Relaxed structures from a DFT study of an O vacancy near the interface of monoclinic HfO2(001) on amorphous SiO2

They can include metastable forms and reference structures, such as a clean host or a free molecule. Learned potentials proposed many of the starting structures, and made any amorphous part.

A periodic cell (Hf50O177Si39, charge +2), relaxed in HSE06:
266
Lattice="11.4649 0 0 0.1224 11.5557 0 0 0 26.6217" pbc="T T T"
O 10.505 1.828 0.129
O 0.511 4.088 0.072
O 2.89 8.641 0.118
O 7.937 8.835 0.095
O 3.462 11.338 0.095
O 1.155 6.751 0.205
O 6.193 4.165 0.313
O 2.794 2.318 0.502
O 9.631 5.339 0.501
O 0.605 9.33 0.53
O 7.476 0.262 0.624
Hf 5.705 11.424 0.69
O 5.446 7.028 0.784
Hf 3.542 6.794 1.016
Hf 10.01 9.033 0.981
Hf 0.797 2.247 1.24
Hf 7.784 4.5 1.269
Hf 9.131 0.805 1.427
Hf 4.755 3.208 1.391
Hf 0.135 5.604 1.593
Hf 2.425 10.117 1.567
Hf 6.827 8.004 1.681
O 1.22 0.336 1.794
O 8.331 2.697 1.834
O 3.648 4.901 1.788
O 5.865 9.747 1.89
O 10.635 7.367 2.006
O 5.49 1.465 2.352
O 10.143 10.706 2.403
O 7.756 6.183 2.474
O 0.925 3.794 2.557
O 3.302 8.379 2.591
O 8.626 8.686 2.721
O 10.842 1.76 2.756
O 6.318 4.03 2.834
O 1.714 6.29 2.804
O 3.876 10.98 2.795
O 3.556 2.856 3.232
O 10.332 5.128 3.227
O 8.156 0.571 3.298
O 1.263 9.753 3.279
O 5.903 7.598 3.503
Hf 0.233 0.013 3.665
Hf 7.16 2.305 3.699
Hf 2.641 4.623 3.701
Hf 9.504 6.985 3.713
Hf 4.855 9.365 3.759
Hf 3.983 1.065 4.04
Hf 1.785 7.947 4.14
Hf 8.681 10.313 4.106
Hf 10.875 3.367 4.167
Hf 6.329 5.704 4.182
O 1.954 0.792 4.436
O 8.872 3.053 4.518
O 4.336 5.402 4.493
O 6.673 10.047 4.47
O 11.242 7.575 4.568
O 5.874 1.329 5.043
O 1.324 3.647 5.12
O 8.23 5.947 5.125
O 10.562 10.567 5.058
O 3.66 8.263 5.173
O 11.172 1.481 5.353
O 6.618 3.789 5.394
O 2.078 6.09 5.413
O 8.969 8.4 5.376
O 4.396 10.733 5.364
O 3.612 2.061 5.917
O 1.381 8.992 5.927
O 8.301 11.313 5.937
O 10.514 4.402 5.963
O 5.972 6.605 6.061
Hf 1.614 1.751 6.295
Hf 8.499 4.072 6.343
Hf 10.871 8.64 6.34
Hf 6.302 10.981 6.3
Hf 3.944 6.372 6.377
Hf 9.925 0.433 6.716
Hf 5.332 2.766 6.725
Hf 0.791 5.08 6.788
Hf 7.715 7.367 6.788
Hf 3.126 9.671 6.75
O 8.992 2.252 7.14
O 6.73 9.141 7.113
O 2.168 11.467 7.077
O 4.372 4.541 7.151
O 11.326 6.867 7.233
O 6.226 1.068 7.67
O 1.67 3.369 7.74
O 10.899 10.295 7.661
O 8.586 5.672 7.776
O 4.016 7.976 7.778
O 0.126 1.303 7.973
O 7.038 3.641 7.993
O 2.461 5.937 8.037
O 9.373 8.21 8.039
O 4.805 10.537 7.951
O 8.848 0.099 8.531
O 2.024 9.316 8.516
O 4.296 2.438 8.571
O 11.177 4.721 8.631
O 6.682 7.053 8.683
Hf 7.933 1.887 8.892
Hf 5.684 8.821 8.94
Hf 1.115 11.124 8.888
Hf 3.327 4.215 8.968
Hf 10.253 6.526 9.052
Hf 4.721 0.602 9.3
Hf 0.183 2.904 9.384
Hf 7.117 5.223 9.412
Hf 2.498 7.567 9.443
Hf 9.395 9.851 9.353
O 2.734 0.241 9.728
O 7.413 9.548 9.739
O 5.109 4.918 9.841
O 9.659 2.467 9.876
O 0.532 7.148 9.911
O 11.273 10.132 10.224
O 6.614 0.851 10.258
O 2.045 3.174 10.356
O 8.97 5.409 10.405
O 4.429 7.743 10.401
O 7.357 3.31 10.528
O 5.161 10.233 10.534
O 0.497 1.003 10.576
O 2.828 5.599 10.621
O 9.697 7.924 10.751
O 4.356 1.594 11.131
O 2.118 8.864 11.117
O 8.998 10.957 11.153
O 11.267 3.903 11.265
O 6.726 6.149 11.5
Hf 2.355 1.212 11.567
Hf 9.241 3.671 11.566
Hf 4.723 5.942 11.575
Hf 7.085 10.466 11.598
Hf 0.12 8.283 11.696
Hf 6.173 2.212 11.778
Hf 10.786 11.542 11.829
Hf 3.849 9.488 11.905
Hf 1.574 4.584 12.037
Hf 8.412 7.045 12.341
O 5.049 3.855 12.434
O 7.553 8.778 12.395
O 3.06 11.161 12.442
O 1.447 6.861 12.528
O 9.693 1.667 12.769
O 11.074 9.869 12.754
O 7.237 0.68 12.886
O 2.593 2.896 12.929
O 7.66 3.082 13.042
O 3.979 7.748 13.028
O 9.339 5.005 13.088
O 5.484 10.509 13.115
O 0.718 0.646 13.2
O 3.304 5.396 13.217
O 10.462 7.135 13.223
Si 4.077 3.15 13.537
Si 2.703 6.869 13.537
Si 8.309 1.71 13.592
O 4.833 1.623 13.724
O 0.469 4.806 13.674
Si 10.592 5.63 13.922
Si 5.082 0.042 14.264
O 1.639 9.745 14.277
O 7.868 6.953 14.372
Si 0.855 11.21 14.458
O 4.226 3.779 14.994
O 2.241 7.276 15.039
O 10.825 11 15.12
O 8.303 1.657 15.229
O 4.036 11.06 15.216
O 6.261 0.125 15.403
O 10.362 5.504 15.535
Si 1.637 8.692 15.513
O 9.053 9.056 15.468
Si 8.19 7.721 15.699
O 1.54 0.247 15.77
O 0.119 8.636 16.041
Si 10.395 9.736 16.014
Si 7.021 1.304 16.148
Si 2.915 10.956 16.34
O 6.075 2.559 16.494
Si 4.642 3.313 16.453
O 6.799 8.36 16.456
O 2.581 9.387 16.64
O 3.426 2.442 17.017
O 8.758 6.829 16.971
Si 10.081 5.858 17.067
O 4.526 7.172 17.218
O 4.754 4.638 17.341
O 10.074 10.206 17.53
O 7.464 0.717 17.647
Si 5.91 7.794 17.583
O 11.34 6.659 17.711
O 3.358 11.542 17.781
O 2.371 5.832 18.001
Si 3.952 5.831 18.021
O 9.893 4.611 18.131
Si 2.998 1.514 18.245
O 1.487 1.817 18.671
Si 1.029 6.331 18.778
Si 7.385 11.536 19.008
O 6.287 7.816 19.117
Si 10.209 10.526 19.077
O 10.854 0.336 19.327
O 4.022 1.784 19.465
O 4.562 5.919 19.498
Si 10.564 4.335 19.616
O 1.39 7.634 19.644
O 8.618 10.775 19.59
O 0.508 5.127 19.707
O 6 11.45 19.729
Si 0.388 1.504 19.814
O 10.841 9.326 19.921
O 10.893 2.789 19.954
O 7.166 5.631 20.247
Si 5.87 6.564 20.174
O 1.879 10.089 20.424
Si 0.823 8.855 20.522
Si 4.779 0.893 20.561
O 9.592 4.893 20.769
O 1.19 0.996 21.141
O 5.82 1.839 21.314
O 3.69 0.053 21.403
Si 8.168 5.123 21.453
Si 2.207 11.236 21.537
O 5.371 6.983 21.632
O 7.624 3.69 22.021
O 5.126 4.305 21.964
O 0.638 8.455 22.068
Si 6.145 3.088 22.306
O 8.198 6.286 22.58
Si 4.964 5.774 22.669
O 1.768 10.618 22.973
O 3.484 5.9 23.202
Si 0.795 9.347 23.42
O 5.974 2.44 23.771
O 6.012 5.829 23.88
O 10.813 9.842 23.894
Si 7.385 6.656 23.965
O 7.067 8.202 24.234
O 10.137 0.699 24.334
O 11.185 2.989 24.441
O 1.714 4.589 24.384
O 8.311 10.385 24.468
O 3.513 1.433 24.581
Si 3.187 5.154 24.628
O 1.378 8.454 24.616
O 10.756 5.532 24.751
Si 9.83 10.755 24.791
Si 4.795 2.42 24.877
O 4.178 3.898 24.891
Si 0.317 4.347 25.086
Si 11.085 1.609 25.229
O 8.205 6.064 25.211
Si 7.279 9.432 25.295
O 1.13 1.083 25.672
O 5.963 10.239 25.703
O 3.416 6.166 25.794
Si 9.717 6.251 25.755
Si 2.762 1.103 25.987
O 10.163 7.76 25.99
Si 1.391 8.233 26.218
O 5.239 1.844 26.334
O 9.994 10.748 26.401

A periodic cell (Hf50O177Si39, charge +1, net moment 1 μB), relaxed in HSE06:
266
Lattice="11.4649 0 0 0.1224 11.5557 0 0 0 26.6217" pbc="T T T"
O 10.5 1.809 0.112
O 0.525 4.064 0.057
O 2.878 8.628 0.088
O 7.938 8.812 0.1
O 3.455 11.311 0.089
O 1.177 6.722 0.207
O 6.162 4.138 0.306
O 2.785 2.287 0.497
O 9.643 5.289 0.53
O 0.59 9.299 0.513
O 7.461 0.245 0.613
Hf 5.694 11.395 0.674
O 5.452 7.011 0.755
Hf 3.545 6.773 0.954
Hf 9.998 9.006 0.976
Hf 0.787 2.224 1.227
Hf 7.758 4.481 1.252
Hf 9.12 0.784 1.413
Hf 4.728 3.182 1.381
Hf 0.131 5.577 1.59
Hf 2.409 10.089 1.552
Hf 6.819 7.983 1.679
O 1.201 0.309 1.781
O 8.313 2.68 1.819
O 3.622 4.893 1.762
O 5.855 9.726 1.886
O 10.632 7.346 2.007
O 5.47 1.443 2.35
O 10.127 10.685 2.397
O 0.909 3.769 2.546
O 7.744 6.162 2.464
O 3.285 8.35 2.566
O 10.825 1.739 2.743
O 8.616 8.663 2.719
O 6.303 4.013 2.826
O 1.682 6.263 2.823
O 3.854 10.956 2.785
O 3.54 2.844 3.219
O 10.328 5.112 3.232
O 8.141 0.553 3.284
O 1.248 9.732 3.269
O 5.885 7.576 3.49
Hf 7.146 2.288 3.689
Hf 2.625 4.61 3.696
Hf 9.496 6.965 3.711
Hf 4.837 9.346 3.746
Hf 0.34 11.55 3.655
Hf 3.968 1.049 4.028
Hf 1.769 7.927 4.131
Hf 8.665 10.297 4.1
Hf 10.859 3.349 4.16
Hf 6.314 5.685 4.176
O 1.936 0.785 4.417
O 8.855 3.036 4.513
O 4.321 5.383 4.487
O 6.655 10.028 4.461
O 11.226 7.556 4.571
O 5.858 1.317 5.032
O 10.544 10.555 5.048
O 1.306 3.638 5.106
O 8.215 5.933 5.117
O 3.641 8.252 5.158
O 11.155 1.469 5.341
O 4.378 10.722 5.347
O 6.604 3.78 5.389
O 2.067 6.078 5.42
O 8.955 8.386 5.375
O 3.595 2.052 5.9
O 1.362 8.976 5.918
O 8.281 11.305 5.923
O 10.498 4.386 5.959
O 5.956 6.597 6.049
Hf 1.594 1.744 6.285
Hf 8.482 4.062 6.344
Hf 10.855 8.624 6.342
Hf 6.281 10.97 6.29
Hf 3.929 6.363 6.376
Hf 9.903 0.425 6.709
Hf 5.312 2.76 6.716
Hf 3.105 9.661 6.74
Hf 0.771 5.07 6.789
Hf 7.698 7.355 6.787
O 2.136 11.451 7.049
O 8.973 2.244 7.139
O 6.716 9.132 7.104
O 4.365 4.541 7.152
O 11.316 6.861 7.243
O 10.876 10.285 7.65
O 6.205 1.06 7.659
O 1.649 3.362 7.722
O 8.567 5.664 7.768
O 3.997 7.967 7.765
O 4.784 10.53 7.926
O 0.102 1.297 7.954
O 7.021 3.632 7.996
O 2.446 5.923 8.049
O 9.355 8.198 8.041
O 8.824 0.089 8.519
O 4.274 2.44 8.541
O 2.005 9.307 8.509
O 11.151 4.713 8.623
O 6.66 7.042 8.679
Hf 7.914 1.88 8.899
Hf 5.664 8.814 8.928
Hf 1.087 11.118 8.874
Hf 3.318 4.214 8.977
Hf 10.229 6.517 9.069
Hf 4.701 0.605 9.28
Hf 0.154 2.9 9.376
Hf 7.096 5.214 9.424
Hf 9.378 9.842 9.353
Hf 2.478 7.561 9.451
O 2.707 0.264 9.672
O 7.393 9.54 9.729
O 9.633 2.449 9.886
O 5.09 4.907 9.87
O 0.516 7.116 9.934
O 11.253 10.13 10.213
O 6.587 0.854 10.255
O 2.011 3.19 10.322
O 8.953 5.377 10.386
O 4.414 7.748 10.389
O 0.465 0.997 10.546
O 7.333 3.307 10.535
O 5.136 10.239 10.497
O 2.82 5.609 10.651
O 9.678 7.912 10.759
O 4.321 1.638 11.073
O 2.098 8.845 11.111
O 8.975 10.967 11.136
O 11.244 3.89 11.265
Hf 2.322 1.225 11.522
O 6.711 6.15 11.533
Hf 9.211 3.66 11.582
Hf 4.705 5.942 11.622
Hf 7.063 10.477 11.579
Hf 0.098 8.272 11.715
Hf 6.131 2.219 11.785
Hf 10.757 11.546 11.83
Hf 3.843 9.477 11.877
Hf 1.544 4.603 12.044
Hf 8.383 7.067 12.414
O 7.527 8.796 12.395
O 3.037 11.159 12.351
O 5.014 3.874 12.496
O 1.437 6.893 12.594
O 11.036 9.866 12.736
O 9.645 1.648 12.813
O 7.196 0.683 12.882
O 2.545 2.906 12.865
O 7.623 3.08 13.047
O 3.994 7.729 12.996
O 0.715 0.69 13.14
O 9.311 4.997 13.093
O 5.464 10.509 13.054
O 10.447 7.118 13.229
O 3.275 5.408 13.283
Si 4.004 3.123 13.541
O 4.79 1.613 13.614
Si 8.251 1.708 13.634
Si 2.708 6.902 13.586
O 0.441 4.8 13.665
Si 10.562 5.613 13.94
Si 5.042 0.052 14.191
O 1.628 9.859 14.283
O 7.942 7.008 14.433
Si 0.873 11.331 14.454
O 3.943 3.537 15.062
O 2.318 7.431 15.073
O 3.953 11.035 15.052
O 10.848 11.098 15.096
O 8.189 1.671 15.268
O 6.139 0.202 15.371
O 10.354 5.431 15.543
Si 1.657 8.833 15.544
O 9.079 9.153 15.451
O 1.574 0.454 15.703
Si 8.262 7.79 15.772
O 0.128 8.713 16.024
Si 10.416 9.832 16.001
Si 6.883 1.345 16.197
Si 2.94 11.145 16.276
O 5.993 2.672 16.503
Si 4.622 3.563 16.503
O 6.915 8.356 16.546
O 2.514 9.623 16.686
O 4.838 5.133 16.825
O 8.985 6.96 16.995
Si 10.215 5.895 17.074
O 3.474 0.336 17.539
O 3.517 2.987 17.518
O 10.159 10.343 17.504
O 7.206 0.637 17.649
O 0.125 6.595 17.571
O 4.64 7.699 17.584
Si 4.21 6.143 17.92
Si 6.079 8.353 17.874
O 2.629 6.025 18.072
O 9.982 4.721 18.211
Si 3.083 1.686 18.35
O 1.514 1.666 18.682
Si 1.202 6.375 18.744
Si 7.109 11.104 18.801
Si 10.115 10.565 19.078
O 4.972 5.757 19.282
O 6.612 7.825 19.294
O 8.495 10.651 19.446
O 10.743 0.369 19.461
O 1.376 7.705 19.624
O 3.996 1.712 19.667
Si 10.708 4.389 19.657
O 0.663 5.172 19.676
Si 0.397 1.47 19.842
O 5.881 11.275 19.796
O 11.026 2.837 19.936
O 10.791 9.354 19.893
Si 6.127 6.484 20.127
O 7.394 5.53 20.308
O 1.836 10.125 20.447
Si 0.769 8.898 20.499
Si 4.807 0.764 20.667
O 9.792 4.858 20.905
O 1.196 1.004 21.192
O 5.898 1.674 21.413
Si 8.329 5.021 21.539
O 5.453 6.828 21.548
O 3.807 11.538 21.545
Si 2.194 11.233 21.589
O 5.221 4.172 21.941
O 0.578 8.465 22.044
O 7.736 3.587 22.078
Si 6.247 2.972 22.321
Si 5.03 5.653 22.593
O 8.295 6.174 22.689
O 1.717 10.599 23.013
O 3.539 5.787 23.115
Si 0.752 9.318 23.412
O 6.027 2.414 23.827
O 6.025 5.759 23.856
O 10.775 9.798 23.921
Si 7.394 6.576 24
O 10.126 0.674 24.332
O 7.088 8.132 24.253
O 11.22 2.958 24.425
O 1.706 4.625 24.364
O 8.283 10.363 24.475
O 3.523 1.4 24.576
Si 3.209 5.133 24.572
O 1.338 8.4 24.597
O 10.717 5.48 24.759
Si 9.803 10.736 24.793
Si 4.805 2.392 24.876
O 4.157 3.857 24.9
Si 0.325 4.327 25.072
Si 11.088 1.583 25.214
O 8.16 6.006 25.305
Si 7.27 9.384 25.291
O 1.128 1.05 25.666
O 3.444 6.174 25.719
O 5.95 10.183 25.707
Si 9.698 6.198 25.781
Si 2.762 1.075 25.976
O 10.151 7.706 26.006
Si 1.378 8.204 26.198
O 5.223 1.811 26.343
O 9.972 10.732 26.405

A periodic cell (Hf50O177Si39), relaxed in HSE06:
266
Lattice="11.4649 0 0 0.1224 11.5557 0 0 0 26.6217" pbc="T T T"
O 10.504 1.818 0.11
O 0.546 4.066 0.053
O 2.883 8.63 0.082
O 7.948 8.813 0.106
O 3.458 11.308 0.091
O 1.19 6.724 0.207
O 6.156 4.134 0.305
O 2.79 2.282 0.501
O 9.658 5.277 0.541
O 0.594 9.296 0.507
O 7.464 0.249 0.61
Hf 5.699 11.391 0.658
O 5.459 7.01 0.754
Hf 3.55 6.769 0.935
Hf 10.002 9.004 0.974
Hf 0.791 2.222 1.224
Hf 7.755 4.483 1.244
Hf 9.125 0.784 1.407
Hf 4.722 3.177 1.373
Hf 2.409 10.086 1.55
Hf 0.137 5.577 1.587
Hf 6.821 7.986 1.678
O 1.2 0.306 1.781
O 8.313 2.682 1.812
O 3.618 4.893 1.756
O 5.854 9.728 1.884
O 10.638 7.347 2.009
O 5.468 1.442 2.348
O 10.128 10.685 2.398
O 0.91 3.767 2.544
O 7.746 6.162 2.459
O 3.284 8.348 2.562
O 10.826 1.739 2.74
O 8.619 8.662 2.72
O 6.306 4.015 2.823
O 1.679 6.261 2.828
O 3.849 10.954 2.788
O 3.541 2.845 3.217
O 10.334 5.114 3.235
O 8.141 0.554 3.279
O 1.246 9.73 3.268
O 5.887 7.577 3.489
Hf 7.146 2.289 3.684
Hf 2.625 4.611 3.695
Hf 9.498 6.964 3.711
Hf 4.835 9.346 3.744
Hf 0.34 11.55 3.655
Hf 3.967 1.049 4.026
Hf 1.768 7.926 4.131
Hf 8.665 10.298 4.099
Hf 10.859 3.349 4.159
Hf 6.316 5.685 4.174
O 1.934 0.788 4.414
O 8.854 3.036 4.51
O 4.321 5.384 4.483
O 6.653 10.029 4.458
O 11.225 7.555 4.572
O 5.858 1.319 5.028
O 10.542 10.556 5.047
O 1.305 3.638 5.103
O 8.215 5.932 5.114
O 3.64 8.253 5.155
O 11.153 1.468 5.341
O 4.377 10.722 5.345
O 6.604 3.781 5.388
O 2.067 6.077 5.42
O 8.954 8.386 5.375
O 3.594 2.05 5.899
O 1.36 8.972 5.919
O 8.278 11.306 5.92
O 10.497 4.382 5.959
O 5.955 6.597 6.047
Hf 1.592 1.743 6.287
Hf 8.481 4.059 6.347
Hf 10.852 8.621 6.346
Hf 6.278 10.969 6.29
Hf 3.928 6.362 6.377
Hf 9.9 0.423 6.713
Hf 5.311 2.76 6.717
Hf 3.101 9.661 6.742
Hf 0.769 5.069 6.793
Hf 7.696 7.353 6.789
O 2.128 11.449 7.042
O 8.969 2.242 7.14
O 4.364 4.542 7.149
O 6.713 9.131 7.1
O 11.313 6.859 7.244
O 10.872 10.283 7.647
O 6.201 1.058 7.655
O 1.646 3.359 7.718
O 8.564 5.662 7.763
O 3.994 7.965 7.762
O 4.78 10.528 7.922
O 0.097 1.295 7.954
O 7.02 3.63 7.999
O 2.444 5.92 8.047
O 9.351 8.195 8.04
O 8.817 0.085 8.517
O 4.274 2.444 8.536
O 2.005 9.309 8.509
O 11.149 4.71 8.622
O 6.66 7.041 8.678
Hf 7.907 1.877 8.907
Hf 5.66 8.814 8.93
Hf 1.081 11.12 8.879
Hf 3.318 4.216 8.981
Hf 10.221 6.513 9.077
Hf 4.692 0.607 9.28
Hf 0.146 2.899 9.382
Hf 7.096 5.213 9.434
Hf 9.373 9.838 9.361
Hf 2.475 7.559 9.456
O 2.695 0.281 9.659
O 7.385 9.542 9.727
O 9.626 2.438 9.888
O 5.089 4.907 9.871
O 0.514 7.105 9.934
O 11.248 10.138 10.208
O 6.575 0.857 10.253
O 2.007 3.196 10.317
O 8.957 5.357 10.375
O 4.413 7.751 10.384
O 7.327 3.303 10.542
O 5.126 10.241 10.488
O 0.457 1 10.55
O 2.824 5.613 10.65
O 9.677 7.912 10.752
O 4.309 1.642 11.062
O 2.092 8.833 11.108
O 8.964 10.968 11.134
O 11.237 3.875 11.267
Hf 2.312 1.235 11.528
O 6.712 6.145 11.538
Hf 9.2 3.642 11.599
Hf 4.705 5.938 11.633
Hf 7.05 10.483 11.583
Hf 0.092 8.262 11.72
Hf 6.115 2.219 11.797
Hf 10.745 11.55 11.842
Hf 3.841 9.472 11.874
Hf 1.538 4.608 12.045
O 3.006 11.148 12.315
O 7.506 8.799 12.393
O 5.004 3.885 12.495
Hf 8.372 7.072 12.456
O 1.438 6.885 12.592
O 11.012 9.857 12.72
O 9.617 1.643 12.83
O 7.179 0.684 12.873
O 2.538 2.92 12.868
O 3.994 7.717 12.985
O 5.432 10.525 13.035
O 0.703 0.691 13.142
O 7.604 3.075 13.061
O 9.307 4.987 13.089
O 10.45 7.102 13.22
O 3.269 5.405 13.289
O 4.76 1.628 13.591
Si 3.995 3.149 13.561
Si 2.705 6.902 13.593
Si 8.221 1.701 13.667
O 0.435 4.792 13.656
Si 10.555 5.599 13.946
Si 5.003 0.066 14.18
O 1.603 9.865 14.276
O 7.987 7.003 14.441
Si 0.849 11.336 14.466
O 3.894 11.057 15.01
O 3.957 3.557 15.08
O 2.314 7.449 15.066
O 10.82 11.093 15.077
O 6.096 0.215 15.336
O 8.143 1.647 15.293
O 10.356 5.385 15.54
Si 1.64 8.846 15.546
O 9.054 9.163 15.465
O 1.54 0.464 15.711
Si 8.26 7.782 15.812
O 0.11 8.715 16.013
Si 10.393 9.838 16.014
Si 6.833 1.306 16.25
Si 2.923 11.167 16.274
O 5.972 2.674 16.525
Si 4.628 3.614 16.538
O 6.913 8.225 16.573
O 2.496 9.644 16.679
O 4.84 5.195 16.821
O 9.084 6.98 16.99
Si 10.275 5.889 17.069
O 3.486 0.378 17.502
O 3.505 3.03 17.54
O 0.231 6.535 17.501
O 10.194 10.363 17.51
O 7.087 0.528 17.643
O 4.733 7.827 17.724
Si 4.315 6.262 17.945
Si 6.201 8.572 17.973
O 2.725 6.123 18.126
O 10.023 4.747 18.231
Si 3.091 1.706 18.355
O 1.516 1.631 18.679
Si 1.261 6.393 18.733
Si 6.941 10.82 18.683
Si 10.02 10.59 19.085
O 5.069 5.748 19.273
O 6.746 7.803 19.324
O 8.419 10.619 19.383
O 10.687 0.391 19.467
O 1.306 7.74 19.601
O 3.997 1.712 19.671
Si 10.758 4.406 19.669
O 0.714 5.192 19.672
Si 0.379 1.455 19.829
O 5.833 11.228 19.805
O 11.065 2.853 19.926
O 10.736 9.398 19.92
Si 6.225 6.489 20.107
O 7.452 5.481 20.333
O 1.809 10.135 20.445
Si 0.716 8.929 20.485
Si 4.821 0.731 20.644
O 9.853 4.846 20.942
O 1.167 1.002 21.194
O 5.894 1.648 21.427
O 5.529 6.806 21.543
O 3.666 0 21.551
Si 8.376 4.981 21.558
Si 2.186 11.243 21.579
O 5.255 4.15 21.945
O 0.555 8.477 22.037
O 7.772 3.548 22.101
Si 6.271 2.94 22.31
Si 5.073 5.641 22.567
O 8.334 6.126 22.727
O 1.712 10.605 23.014
O 3.576 5.775 23.093
Si 0.752 9.323 23.4
O 6.041 2.407 23.835
O 6.033 5.745 23.865
O 10.783 9.798 23.945
Si 7.409 6.546 24.007
O 10.126 0.681 24.339
O 7.119 8.11 24.262
O 11.247 2.959 24.422
O 1.718 4.653 24.354
Si 3.233 5.137 24.549
O 8.288 10.363 24.484
O 3.525 1.396 24.576
O 1.341 8.398 24.588
O 10.72 5.473 24.767
Si 9.807 10.74 24.798
Si 4.812 2.387 24.865
O 4.153 3.848 24.91
Si 0.345 4.333 25.066
Si 11.097 1.587 25.211
O 8.155 5.988 25.338
Si 7.282 9.369 25.287
O 1.132 1.049 25.677
O 3.462 6.18 25.702
O 5.957 10.165 25.707
Si 9.7 6.186 25.789
Si 2.768 1.073 25.974
O 10.152 7.694 26.014
Si 1.384 8.205 26.186
O 5.222 1.804 26.341
O 9.972 10.74 26.414
